Relaxed structures: P3221 SiO2(10-10) on R-3 MgPSe3(0001)

4 cells of SiO2(10-10) on 3 of MgPSe3(0001), with [2-42-3] along [10-10]; the film is strained by +2.8% and −1.6% in the plane and −0.4% along its normal. The learned potential PET-MAD placed the film on the substrate, for up to three pairs of terminations. DFT then relaxed up to 6 Å on each side of the interface, with the rest of the substrate held and the rest of the film rigid, and the same atoms of each slab alone.

The interface (18 Mg, 120 O, 18 P, 54 Se and 60 Si atoms), relaxed in r2SCAN+rVV10:
270
Lattice="0 11.0709 0 -9.5877 -5.5354 0 0 0 53.76" pbc="T T F"
Se -8.503 -3.698 7.134
Se -5.344 -1.861 7.135
Se -8.533 0.018 7.135
Se -2.141 0.018 7.135
Se -5.307 1.837 7.134
Se -8.54 3.675 7.135
Se -2.148 3.675 7.135
Se -5.337 5.553 7.135
Se -2.111 7.373 7.134
P -6.393 -3.691 7.737
P -3.197 1.844 7.737
P -0.001 7.38 7.737
Mg -3.2 -1.844 8.841
Mg -6.395 3.691 8.841
Mg -0.004 3.691 8.841
Mg -6.395 0.001 8.859
Mg -0.004 0.001 8.859
Mg -3.2 5.537 8.859
P -6.393 -3.688 9.95
P -3.197 1.847 9.95
P -0.001 7.382 9.95
Se -7.456 -1.867 10.555
Se -4.244 0.017 10.556
Se -7.48 1.856 10.559
Se -1.088 1.856 10.559
Se -4.26 3.669 10.555
Se -7.44 5.552 10.556
Se -1.048 5.552 10.556
Se -4.284 7.391 10.559
Se -1.065 9.204 10.555
Se -8.553 -3.698 13.843
Se -5.318 -1.815 13.843
Se -8.501 -0.022 13.843
Se -2.109 -0.022 13.843
Se -5.357 1.837 13.843
Se -8.514 3.72 13.843
Se -2.122 3.72 13.843
Se -5.305 5.513 13.843
Se -2.161 7.373 13.843
P -6.392 0 14.447
P 0 0 14.447
P -3.196 5.535 14.447
Mg -6.392 -3.69 15.53
Mg -3.196 1.845 15.53
Mg 0 7.381 15.53
Mg -3.196 -1.845 15.579
Mg -6.392 3.69 15.579
Mg 0 3.69 15.579
P -6.392 0 16.662
P 0 0 16.662
P -3.196 5.535 16.662
Se -7.427 -1.837 17.266
Se -4.283 0.022 17.266
Se -7.465 1.815 17.266
Se -1.073 1.815 17.266
Se -4.231 3.698 17.266
Se -7.479 5.558 17.266
Se -1.087 5.558 17.266
Se -4.269 7.351 17.266
Se -1.035 9.234 17.266
Se -5.485 1.764 20.432
Se -8.521 3.475 20.401
Se -5.458 5.375 20.38
Se -8.466 -3.442 20.461
Se -2.31 -0.233 20.545
Se -1.974 3.817 20.465
Se -8.586 -0.065 20.84
Se -2.144 7.415 21.015
Se -5.292 -1.858 21.054
P -6.468 3.585 21.298
P -0.043 3.643 21.623
Mg -9.446 5.554 21.559
Mg -3.28 2.002 21.69
P -3.186 9.228 21.792
Mg -3.426 5.404 22.027
Mg -6.402 7.134 22.096
Mg -6.444 0.175 22.275
Mg -9.419 1.902 22.298
Se -1.431 1.173 23.355
Se -7.718 5.472 23.576
Se -4.232 3.517 23.669
P -6.435 3.687 23.846
Se -4.409 6.983 24.048
Se -7.49 1.742 24.17
Se -7.833 -2.493 24.387
Se -4.681 -0.137 24.441
Se -0.954 8.811 24.432
P -3.312 8.904 24.416
P -0.469 2.763 24.49
Se -1.516 4.767 24.469
O -6.211 4.011 25.488
O -8.248 -0.073 25.881
O -0.657 2.144 25.948
O -3.277 8.739 26.023
Si -7.137 -3.141 26.524
O -3.272 1.81 26.462
O -8.545 4.729 26.51
Si -4.547 0.827 26.615
Si -0.027 9.067 26.611
O -5.828 -2.227 26.664
Si -6.935 4.797 26.701
Si -2.134 5.127 26.751
O -6.665 6.401 26.76
Si -8.982 0.656 27.032
O -1.046 6.259 26.955
Si -1.839 2.193 27.084
Si -4.342 -1.993 27.205
O -8.774 2.291 27.197
O -5.761 1.602 27.355
O -3.507 5.734 27.398
O -1.859 3.738 27.541
O -8.247 -2.676 27.598
O -4.151 -0.43 27.561
O -1.179 9.646 27.592
O -6.396 4.074 28.064
O -1.467 1.181 28.258
O -8.709 -0.085 28.477
O -3.992 8.158 28.457
Si -5.907 2.626 28.634
Si -8.26 -1.592 28.811
Si -1.077 -0.308 28.767
Si -3.525 6.641 28.766
O -6.735 -1.567 29.349
O -4.414 2.679 29.305
O -9.162 5.31 29.339
O -2.042 6.684 29.386
O -6.926 2.101 29.793
O -9.291 -2.179 29.912
O -2.116 -0.776 29.899
O -4.571 6.076 29.858
O -4.688 -0.425 30.507
O -9.486 2.324 30.491
O -2.29 3.702 30.488
O -7.09 6.49 30.493
Si -5.954 -1.384 30.733
Si -3.586 2.766 30.7
Si -8.361 5.529 30.721
Si -1.177 6.906 30.721
Si -3.163 -0.236 30.993
Si -7.957 2.532 30.993
Si -0.766 3.916 30.993
Si -5.56 6.684 30.993
O -5.386 -2.803 31.228
O -2.989 1.349 31.228
O -7.783 4.116 31.228
O -0.592 5.5 31.228
O -9.387 -4.911 31.802
O -6.99 -0.76 31.802
O -4.594 3.392 31.802
O -2.197 7.543 31.802
O -2.873 -1.011 32.377
O -7.667 1.757 32.377
O -0.476 3.14 32.377
O -5.27 5.908 32.377
Si -9.48 -3.788 32.956
Si -7.084 0.363 32.956
Si -4.687 4.515 32.956
Si -2.29 8.666 32.956
O -7.983 -3.593 33.535
O -5.586 0.559 33.535
O -3.189 4.71 33.535
O -0.792 8.862 33.535
O -8.101 -0.117 34.111
O -0.911 1.267 34.111
O -5.705 4.034 34.111
O -3.308 8.186 34.111
O -5.882 -2.514 34.683
O -3.486 1.638 34.683
O -8.279 4.406 34.683
O -1.089 5.79 34.683
Si -7.166 -3.459 34.919
Si -4.769 0.693 34.919
Si -9.563 3.46 34.919
Si -2.372 4.844 34.919
Si -4.362 -2.312 35.198
Si -9.156 0.456 35.198
Si -1.965 1.84 35.198
Si -6.759 4.608 35.198
O -4.188 -0.727 35.434
O -8.982 2.041 35.434
O -1.791 3.424 35.434
O -6.585 6.192 35.434
O -8.189 -2.836 36.007
O -5.792 1.316 36.007
O -3.395 5.468 36.007
O -0.998 9.619 36.007
O -8.865 -0.319 36.582
O -1.675 1.064 36.582
O -6.468 3.832 36.582
O -4.072 7.984 36.582
Si -8.282 -1.713 37.161
Si -1.091 -0.329 37.161
Si -5.885 2.439 37.161
Si -3.488 6.59 37.161
O -6.784 -1.517 37.741
O -4.388 2.635 37.741
O -9.181 5.402 37.741
O -1.991 6.786 37.741
O -9.3 -2.193 38.317
O -2.109 -0.809 38.317
O -6.903 1.959 38.317
O -4.506 6.11 38.317
O -4.684 -0.438 38.888
O -9.478 2.33 38.888
O -2.287 3.714 38.888
O -7.081 6.481 38.888
Si -5.967 -1.383 39.125
Si -3.57 2.768 39.125
Si -8.364 5.536 39.125
Si -1.173 6.92 39.125
Si -3.163 -0.236 39.404
Si -7.957 2.532 39.404
Si -0.766 3.916 39.404
Si -5.56 6.684 39.404
O -5.386 -2.803 39.639
O -2.989 1.349 39.639
O -7.783 4.116 39.639
O -0.592 5.5 39.639
O -9.387 -4.911 40.213
O -6.99 -0.76 40.213
O -4.594 3.392 40.213
O -2.197 7.543 40.213
O -2.883 -1.016 40.788
O -7.677 1.752 40.788
O -0.486 3.136 40.788
O -5.28 5.903 40.788
Si -9.486 -3.79 41.365
Si -7.089 0.362 41.365
Si -4.692 4.513 41.365
Si -2.295 8.665 41.365
O -8.004 -3.582 41.972
O -5.607 0.569 41.972
O -3.21 4.721 41.972
O -0.813 8.873 41.972
O -8.09 -0.13 42.532
O -0.899 1.254 42.532
O -5.693 4.022 42.532
O -3.296 8.173 42.532
O -5.874 -2.521 43.026
O -3.477 1.63 43.026
O -8.271 4.398 43.026
O -1.08 5.782 43.026
Si -7.146 -3.461 43.328
Si -4.749 0.69 43.328
Si -9.543 3.458 43.328
Si -2.352 4.842 43.328
Si -4.376 -2.318 43.59
Si -9.17 0.45 43.59
Si -1.979 1.834 43.59
Si -6.773 4.601 43.59
O -4.197 -0.738 43.833
O -8.991 2.03 43.833
O -1.8 3.414 43.833
O -6.594 6.181 43.833
O -8.076 -2.764 44.465
O -5.679 1.387 44.465
O -3.282 5.539 44.465
O -0.885 9.69 44.465
O -8.94 -0.364 44.969
O -1.749 1.02 44.969
O -6.543 3.788 44.969
O -4.146 7.939 44.969
Si -7.935 -1.512 45.478
Si -0.745 -0.129 45.478
Si -5.538 2.639 45.478
Si -3.141 6.791 45.478
O -6.973 -1.385 46.631
O -4.577 2.767 46.631
O -9.37 5.535 46.631
O -2.18 6.918 46.631

The strained slab of P3221 SiO2(10-10) alone (120 O and 60 Si atoms), relaxed in r2SCAN+rVV10:
180
Lattice="0 11.0709 0 -9.5877 -5.5354 0 0 0 34.56" pbc="T T F"
O -1.728 0.538 6.672
O -6.556 3.163 6.761
O -7.263 0.125 7.391
O -2.463 8.454 7.41
O -4.274 1.154 7.47
O -9.079 3.935 7.497
O -0.559 4.746 7.509
O -5.333 7.512 7.526
Si -2.612 1.184 7.74
Si -7.417 3.925 7.775
Si -5.594 0.327 7.934
O -4.893 -1.181 8.039
Si -8.809 0.211 8.012
O -2.437 2.895 8.02
O -7.192 5.642 7.96
O -0.086 7.112 8.036
Si -4.015 8.535 8.03
Si -0.793 8.612 7.957
Si -1.97 4.358 8.149
Si -6.747 7.106 8.146
O -7.755 -2.98 8.913
O -2.972 5.364 8.898
O -2.108 0.676 9.297
O -5.925 0.935 9.376
O -6.915 3.493 9.353
O -1.111 9.199 9.41
O -8.681 -0.468 9.483
O -3.881 7.87 9.507
Si -8.165 -1.856 10.118
Si -1.229 -0.425 10.102
Si -6.029 2.36 10.109
Si -3.373 6.468 10.12
O -6.722 -1.64 10.747
O -4.524 2.746 10.676
O -9.316 5.514 10.672
O -1.927 6.659 10.749
O -9.318 -2.225 11.212
O -4.527 6.085 11.207
O -2.096 -0.847 11.393
O -6.889 1.911 11.397
O -2.301 3.663 11.812
O -7.095 6.431 11.813
O -4.7 -0.443 11.864
O -9.494 2.325 11.866
Si -3.635 2.741 12.046
Si -8.43 5.509 12.044
Si -5.959 -1.39 12.129
Si -1.164 6.913 12.13
Si -3.184 -0.253 12.372
Si -7.977 2.514 12.372
Si -0.787 3.898 12.372
Si -5.581 6.666 12.372
O -5.407 -2.82 12.608
O -3.01 1.331 12.608
O -7.803 4.099 12.608
O -0.613 5.483 12.608
O -9.408 -4.929 13.181
O -7.011 -0.777 13.181
O -4.614 3.374 13.181
O -2.217 7.526 13.181
O -2.893 -1.029 13.756
O -7.687 1.739 13.756
O -0.496 3.123 13.756
O -5.29 5.891 13.756
Si -9.501 -3.806 14.335
Si -7.104 0.346 14.335
Si -4.707 4.497 14.335
Si -2.31 8.649 14.335
O -8.003 -3.61 14.915
O -5.606 0.541 14.915
O -3.209 4.693 14.915
O -0.812 8.844 14.915
O -8.122 -0.135 15.491
O -0.931 1.249 15.491
O -5.725 4.017 15.491
O -3.328 8.169 15.491
O -5.903 -2.531 16.062
O -3.506 1.62 16.062
O -8.3 4.388 16.062
O -1.109 5.772 16.062
Si -7.186 -3.477 16.299
Si -4.789 0.675 16.299
Si -9.583 3.443 16.299
Si -2.392 4.827 16.299
Si -4.382 -2.329 16.578
Si -9.176 0.439 16.578
Si -1.985 1.823 16.578
Si -6.779 4.59 16.578
O -4.208 -0.745 16.813
O -9.002 2.023 16.813
O -1.811 3.407 16.813
O -6.605 6.175 16.813
O -8.209 -2.853 17.387
O -5.812 1.299 17.387
O -3.415 5.45 17.387
O -1.018 9.602 17.387
O -8.886 -0.337 17.962
O -1.695 1.047 17.962
O -6.489 3.815 17.962
O -4.092 7.966 17.962
Si -8.302 -1.73 18.541
Si -1.112 -0.346 18.541
Si -5.905 2.421 18.541
Si -3.509 6.573 18.541
O -6.805 -1.535 19.12
O -4.408 2.617 19.12
O -9.202 5.385 19.12
O -2.011 6.769 19.12
O -9.32 -2.21 19.696
O -2.13 -0.826 19.696
O -6.923 1.941 19.696
O -4.527 6.093 19.696
O -4.704 -0.455 20.268
O -9.498 2.312 20.268
O -2.307 3.696 20.268
O -7.101 6.464 20.268
Si -5.988 -1.401 20.505
Si -3.591 2.751 20.505
Si -8.384 5.519 20.505
Si -1.194 6.902 20.505
Si -3.184 -0.253 20.783
Si -7.977 2.514 20.783
Si -0.787 3.898 20.783
Si -5.581 6.666 20.783
O -5.407 -2.82 21.019
O -3.01 1.331 21.019
O -7.803 4.099 21.019
O -0.613 5.483 21.019
O -9.408 -4.929 21.592
O -7.011 -0.777 21.592
O -4.614 3.374 21.592
O -2.217 7.526 21.592
O -2.903 -1.034 22.167
O -7.697 1.734 22.167
O -0.506 3.118 22.167
O -5.3 5.886 22.167
Si -9.506 -3.808 22.745
Si -7.109 0.344 22.745
Si -4.712 4.496 22.745
Si -2.315 8.647 22.745
O -8.024 -3.6 23.351
O -5.627 0.552 23.351
O -3.23 4.703 23.351
O -0.833 8.855 23.351
O -8.111 -0.147 23.911
O -0.92 1.236 23.911
O -5.714 4.004 23.911
O -3.317 8.156 23.911
O -5.894 -2.539 24.406
O -3.497 1.613 24.406
O -8.291 4.381 24.406
O -1.1 5.764 24.406
Si -7.166 -3.479 24.707
Si -4.769 0.673 24.707
Si -9.563 3.441 24.707
Si -2.372 4.824 24.707
Si -4.396 -2.336 24.969
Si -9.19 0.432 24.969
Si -2 1.816 24.969
Si -6.793 4.584 24.969
O -4.217 -0.755 25.212
O -9.011 2.012 25.212
O -1.82 3.396 25.212
O -6.614 6.164 25.212
O -8.096 -2.782 25.845
O -5.699 1.37 25.845
O -3.302 5.521 25.845
O -0.905 9.673 25.845
O -8.96 -0.382 26.348
O -1.769 1.002 26.348
O -6.563 3.77 26.348
O -4.166 7.922 26.348
Si -7.956 -1.53 26.857
Si -0.765 -0.146 26.857
Si -5.559 2.622 26.857
Si -3.162 6.773 26.857
O -6.994 -1.402 28.011
O -4.597 2.749 28.011
O -9.391 5.517 28.011
O -2.2 6.901 28.011

The interface (18 Mg, 120 O, 18 P, 54 Se and 60 Si atoms), relaxed in r2SCAN+rVV10:
270
Lattice="0 11.0709 0 -9.5877 -5.5354 0 0 0 51.84" pbc="T T F"
Se -8.503 -3.698 6.502
Se -5.344 -1.861 6.503
Se -8.533 0.018 6.503
Se -2.141 0.018 6.503
Se -5.307 1.837 6.502
Se -8.54 3.675 6.503
Se -2.148 3.675 6.503
Se -5.337 5.553 6.503
Se -2.111 7.373 6.502
P -6.393 -3.691 7.105
P -3.197 1.844 7.105
P -0.001 7.38 7.105
Mg -3.2 -1.844 8.209
Mg -6.395 0.001 8.226
Mg -0.004 0.001 8.226
Mg -6.395 3.691 8.209
Mg -0.004 3.691 8.209
Mg -3.2 5.537 8.226
P -6.393 -3.688 9.318
P -3.197 1.847 9.318
P -0.001 7.382 9.318
Se -7.456 -1.867 9.923
Se -4.244 0.017 9.924
Se -7.48 1.856 9.927
Se -1.088 1.856 9.927
Se -4.26 3.669 9.923
Se -7.44 5.552 9.924
Se -1.048 5.552 9.924
Se -4.284 7.391 9.927
Se -1.065 9.204 9.923
Se -8.553 -3.698 13.211
Se -5.318 -1.815 13.211
Se -8.501 -0.022 13.211
Se -2.109 -0.022 13.211
Se -5.357 1.837 13.211
Se -8.514 3.72 13.211
Se -2.122 3.72 13.211
Se -5.305 5.513 13.211
Se -2.161 7.373 13.211
P -6.392 0 13.815
P 0 0 13.815
P -3.196 5.535 13.815
Mg -6.392 -3.69 14.897
Mg -3.196 -1.845 14.947
Mg -3.196 1.845 14.897
Mg -6.392 3.69 14.947
Mg 0 3.69 14.947
Mg 0 7.381 14.897
P -6.392 0 16.03
P 0 0 16.03
P -3.196 5.535 16.03
Se -7.427 -1.837 16.634
Se -4.283 0.022 16.634
Se -7.465 1.815 16.634
Se -1.073 1.815 16.634
Se -4.231 3.698 16.634
Se -7.479 5.558 16.634
Se -1.087 5.558 16.634
Se -4.269 7.351 16.634
Se -1.035 9.234 16.634
Se -8.485 3.663 19.706
Se -5.188 5.542 19.719
Se -5.399 1.873 19.848
Se -8.682 -3.441 19.897
Se -2.241 0.004 19.956
Se -8.614 0.072 20.207
Se -2.104 3.772 20.183
Se -2.24 7.554 20.166
Se -5.345 -1.685 20.254
P -6.376 3.769 20.308
P -3.229 -1.701 20.982
P -0.03 3.804 21.004
Mg -6.471 7.274 21.153
Mg -9.518 5.5 21.274
Mg -3.321 1.835 21.495
Mg -3.198 5.622 21.699
Mg -6.51 0.19 21.846
Mg -0.079 7.457 21.786
P -6.558 3.819 22.486
Se -7.426 5.75 23.016
Se -0.973 1.57 23.208
Se -4.468 3.774 23.273
Se -0.865 9.526 23.294
P -3.117 -1.481 23.399
Se -4.356 0.372 23.387
Se -7.588 2.158 23.54
P -0.233 3.75 23.514
Se -1.31 5.663 23.522
Se -7.551 -1.69 23.742
Se -4.089 7.513 23.717
O -3.057 -1.398 25.119
O -0.536 3.415 25.149
O -8.433 1.005 25.233
O -5.399 5.901 25.409
Si -0.48 1.801 25.464
Si -5.09 4.413 25.642
Si -7.684 -0.287 25.673
Si -2.946 8.135 25.657
O -8.606 -4.187 25.961
O -6.105 -0.272 26.059
O -3.628 3.88 26.128
O -1.421 7.825 26.069
O -1.599 1.189 26.42
O -6.232 3.537 26.426
O -8.5 -0.964 26.908
O -3.871 7.699 26.866
O -8.857 3.608 27.033
O -4.082 0.98 27.215
O -6.504 -3.144 27.289
O -1.571 5.039 27.306
Si -7.789 -4.11 27.377
Si -0.512 8.17 27.377
Si -5.354 0.027 27.458
Si -2.906 4.182 27.545
Si -7.353 3.925 27.554
Si -2.583 1.278 27.72
Si -0.058 5.265 27.831
Si -5.028 -2.9 27.879
O -7.309 5.509 27.868
O -9.465 1.311 28.036
O -4.819 -1.329 28.146
O -2.493 2.794 28.266
O -8.849 -3.489 28.448
O -6.439 0.687 28.449
O -4.023 4.952 28.424
O -1.529 8.856 28.453
O -2.152 0.288 28.908
O -7.025 3.166 28.957
O -4.734 7.382 29.249
O -9.438 -0.973 29.26
Si -6.498 1.783 29.624
Si -1.66 9.981 29.606
Si -8.86 -2.424 29.664
Si -4.093 5.964 29.674
O -7.347 -2.284 30.212
O -4.994 1.938 30.22
O -2.578 6.094 30.217
O -0.18 10.201 30.221
O -2.695 -1.526 30.793
O -7.488 1.242 30.793
O -0.298 2.626 30.793
O -5.091 5.394 30.793
O -5.269 -1.154 31.364
O -2.872 2.997 31.364
O -7.666 5.765 31.364
O -0.475 7.149 31.364
Si -6.553 -2.1 31.601
Si -4.156 2.052 31.601
Si -8.95 4.819 31.601
Si -1.759 6.203 31.601
Si -3.749 -0.952 31.88
Si -8.542 1.815 31.88
Si -1.352 3.199 31.88
Si -6.146 5.967 31.88
O -3.575 0.632 32.115
O -8.368 3.4 32.115
O -1.178 4.784 32.115
O -5.971 7.552 32.115
O -7.576 -1.476 32.689
O -0.385 -0.092 32.689
O -5.179 2.675 32.689
O -2.782 6.827 32.689
O -3.458 -1.728 33.264
O -8.252 1.04 33.264
O -1.061 2.424 33.264
O -5.855 5.191 33.264
Si -7.669 -0.353 33.843
Si -0.478 1.03 33.843
Si -5.272 3.798 33.843
Si -2.875 7.95 33.843
O -8.568 -4.309 34.422
O -6.171 -0.158 34.422
O -3.774 3.994 34.422
O -1.377 8.145 34.422
O -8.687 -0.834 34.998
O -1.496 0.55 34.998
O -6.29 3.318 34.998
O -3.893 7.47 34.998
O -6.468 -3.23 35.57
O -4.071 0.921 35.57
O -8.865 3.689 35.57
O -1.674 5.073 35.57
Si -7.751 -4.176 35.806
Si -5.354 -0.024 35.806
Si -2.957 4.128 35.806
Si -0.56 8.279 35.806
Si -2.55 1.123 36.085
Si -7.344 3.891 36.085
Si -0.153 5.275 36.085
Si -4.947 8.043 36.085
O -4.773 -1.444 36.321
O -9.567 1.324 36.321
O -2.376 2.708 36.321
O -7.17 5.476 36.321
O -8.774 -3.552 36.894
O -6.377 0.599 36.894
O -3.98 4.751 36.894
O -1.584 8.903 36.894
O -9.451 -1.036 37.469
O -2.26 0.348 37.469
O -7.054 3.116 37.469
O -4.657 7.267 37.469
Si -8.867 -2.429 38.048
Si -6.47 1.722 38.048
Si -4.074 5.874 38.048
Si -1.677 10.025 38.048
O -7.37 -2.234 38.628
O -4.973 1.918 38.628
O -2.576 6.069 38.628
O -0.179 10.221 38.628
O -2.695 -1.526 39.204
O -7.488 1.242 39.204
O -0.298 2.626 39.204
O -5.091 5.394 39.204
O -5.269 -1.154 39.775
O -2.872 2.997 39.775
O -7.666 5.765 39.775
O -0.475 7.149 39.775
Si -6.553 -2.1 40.012
Si -4.156 2.052 40.012
Si -8.95 4.819 40.012
Si -1.759 6.203 40.012
Si -3.742 -0.953 40.29
Si -8.536 1.815 40.29
Si -1.345 3.199 40.29
Si -6.139 5.967 40.29
O -3.577 0.635 40.542
O -8.371 3.402 40.542
O -1.181 4.786 40.542
O -5.974 7.554 40.542
O -7.604 -1.488 41.09
O -0.413 -0.105 41.09
O -5.207 2.663 41.09
O -2.81 6.815 41.09
O -3.396 -1.729 41.659
O -8.19 1.039 41.659
O -0.999 2.423 41.659
O -5.793 5.191 41.659
Si -7.654 -0.363 42.252
Si -0.463 1.021 42.252
Si -5.257 3.789 42.252
Si -2.86 7.941 42.252
O -8.601 -4.524 42.923
O -6.204 -0.372 42.923
O -3.807 3.779 42.923
O -1.41 7.931 42.923
O -8.77 -0.76 43.383
O -1.579 0.623 43.383
O -6.373 3.391 43.383
O -3.976 7.543 43.383
O -4.015 0.021 44.128
O -8.809 2.789 44.128
O -1.618 4.173 44.128
O -6.412 6.941 44.128
Si -2.825 1.004 44.253
Si -7.619 3.772 44.253
Si -0.428 5.155 44.253
Si -5.222 7.923 44.253
Si -8.038 -4.332 44.482
Si -5.641 -0.18 44.482
Si -3.244 3.971 44.482
Si -0.847 8.123 44.482
O -5.46 -1.795 44.996
O -3.063 2.356 44.996
O -7.857 5.124 44.996
O -0.666 6.508 44.996
O -8.783 -3.306 45.335
O -6.386 0.845 45.335
O -3.989 4.997 45.335
O -1.592 9.149 45.335

The strained slab of P3221 SiO2(10-10) alone (120 O and 60 Si atoms), relaxed in r2SCAN+rVV10:
180
Lattice="0 11.0709 0 -9.5877 -5.5354 0 0 0 34.56" pbc="T T F"
O -8.137 1.015 7.063
O -3.361 -1.552 7.274
O -5.757 5.674 7.644
O -0.939 2.97 7.73
Si -7.681 0.076 8.151
Si -2.89 8.449 8.227
Si -0.497 1.683 8.389
Si -5.293 4.425 8.357
O -8.577 -4.352 8.627
O -6.166 -0.207 8.612
O -3.78 3.957 8.626
O -1.371 8.093 8.619
O -8.633 -0.688 9.208
O -1.492 0.695 9.191
O -6.279 3.446 9.186
O -3.844 7.595 9.213
O -6.465 -3.195 9.794
O -4.091 0.955 9.789
O -8.874 3.714 9.782
O -1.671 5.118 9.804
Si -7.725 -4.166 9.994
Si -5.357 -0.014 9.995
Si -2.931 4.146 9.994
Si -0.557 8.29 10.003
Si -2.585 1.173 10.303
Si -7.367 3.932 10.298
Si -0.152 5.322 10.291
Si -4.95 8.087 10.294
O -4.769 -1.405 10.568
O -9.56 1.365 10.576
O -2.393 2.748 10.597
O -7.176 5.508 10.586
O -8.791 -3.515 11.046
O -4.002 4.798 11.041
O -6.403 0.628 11.059
O -1.609 8.941 11.056
O -9.441 -1.015 11.659
O -2.263 0.371 11.662
O -7.051 3.133 11.66
O -4.653 7.294 11.667
Si -8.871 -2.414 12.229
Si -6.476 1.735 12.231
Si -4.079 5.893 12.23
Si -1.684 10.045 12.232
O -7.372 -2.234 12.812
O -4.976 1.923 12.812
O -2.579 6.072 12.812
O -0.183 10.229 12.811
O -2.699 -1.509 13.388
O -7.493 1.259 13.388
O -0.302 2.643 13.388
O -5.096 5.411 13.388
O -5.274 -1.137 13.96
O -2.877 3.014 13.96
O -7.671 5.782 13.96
O -0.48 7.166 13.96
Si -6.557 -2.083 14.196
Si -4.16 2.069 14.196
Si -8.954 4.836 14.196
Si -1.763 6.22 14.196
Si -3.753 -0.935 14.475
Si -8.547 1.832 14.475
Si -1.356 3.216 14.475
Si -6.15 5.984 14.475
O -3.579 0.649 14.711
O -8.373 3.417 14.711
O -1.182 4.801 14.711
O -5.976 7.568 14.711
O -7.58 -1.459 15.284
O -0.389 -0.076 15.284
O -5.183 2.692 15.284
O -2.786 6.844 15.284
O -3.463 -1.711 15.859
O -8.257 1.057 15.859
O -1.066 2.441 15.859
O -5.86 5.208 15.859
Si -7.673 -0.337 16.438
Si -0.482 1.047 16.438
Si -5.276 3.815 16.438
Si -2.879 7.967 16.438
O -8.573 -4.293 17.018
O -6.176 -0.141 17.018
O -3.779 4.011 17.018
O -1.382 8.162 17.018
O -8.691 -0.817 17.594
O -1.501 0.567 17.594
O -6.294 3.335 17.594
O -3.897 7.486 17.594
O -6.472 -3.213 18.165
O -4.075 0.938 18.165
O -8.869 3.706 18.165
O -1.678 5.09 18.165
Si -7.755 -4.159 18.402
Si -5.359 -0.007 18.402
Si -2.962 4.144 18.402
Si -0.565 8.296 18.402
Si -2.555 1.14 18.681
Si -7.348 3.908 18.681
Si -0.158 5.292 18.681
Si -4.951 8.06 18.681
O -4.777 -1.427 18.916
O -9.571 1.341 18.916
O -2.381 2.725 18.916
O -7.174 5.493 18.916
O -8.779 -3.535 19.49
O -6.382 0.616 19.49
O -3.985 4.768 19.49
O -1.588 8.919 19.49
O -9.455 -1.019 20.065
O -2.264 0.365 20.065
O -7.058 3.133 20.065
O -4.661 7.284 20.065
Si -8.872 -2.412 20.644
Si -6.475 1.739 20.644
Si -4.078 5.891 20.644
Si -1.681 10.042 20.644
O -7.374 -2.217 21.224
O -4.977 1.935 21.224
O -2.58 6.086 21.224
O -0.183 10.238 21.224
O -2.699 -1.509 21.799
O -7.493 1.259 21.799
O -0.302 2.643 21.799
O -5.096 5.411 21.799
O -5.274 -1.137 22.371
O -2.877 3.014 22.371
O -7.671 5.782 22.371
O -0.48 7.166 22.371
Si -6.557 -2.083 22.608
Si -4.16 2.069 22.608
Si -8.954 4.836 22.608
Si -1.763 6.22 22.608
Si -3.747 -0.936 22.886
Si -8.541 1.832 22.886
Si -1.35 3.216 22.886
Si -6.144 5.984 22.886
O -3.582 0.651 23.138
O -8.376 3.419 23.138
O -1.185 4.803 23.138
O -5.979 7.571 23.138
O -7.608 -1.472 23.686
O -0.417 -0.088 23.686
O -5.211 2.68 23.686
O -2.814 6.832 23.686
O -3.4 -1.712 24.255
O -8.194 1.056 24.255
O -1.003 2.44 24.255
O -5.797 5.207 24.255
Si -7.658 -0.346 24.848
Si -0.468 1.038 24.848
Si -5.261 3.806 24.848
Si -2.865 7.957 24.848
O -8.605 -4.507 25.519
O -6.209 -0.355 25.519
O -3.812 3.796 25.519
O -1.415 7.948 25.519
O -8.774 -0.744 25.979
O -1.584 0.64 25.979
O -6.378 3.408 25.979
O -3.981 7.56 25.979
O -4.019 0.038 26.724
O -8.813 2.806 26.724
O -1.623 4.19 26.724
O -6.416 6.958 26.724
Si -2.83 1.021 26.849
Si -7.624 3.788 26.849
Si -0.433 5.172 26.849
Si -5.227 7.94 26.849
Si -8.042 -4.315 27.077
Si -5.645 -0.163 27.077
Si -3.248 3.988 27.077
Si -0.852 8.14 27.077
O -5.465 -1.778 27.592
O -3.068 2.373 27.592
O -7.862 5.141 27.592
O -0.671 6.525 27.592
O -8.787 -3.289 27.931
O -6.39 0.862 27.931
O -3.993 5.014 27.931
O -1.596 9.165 27.931
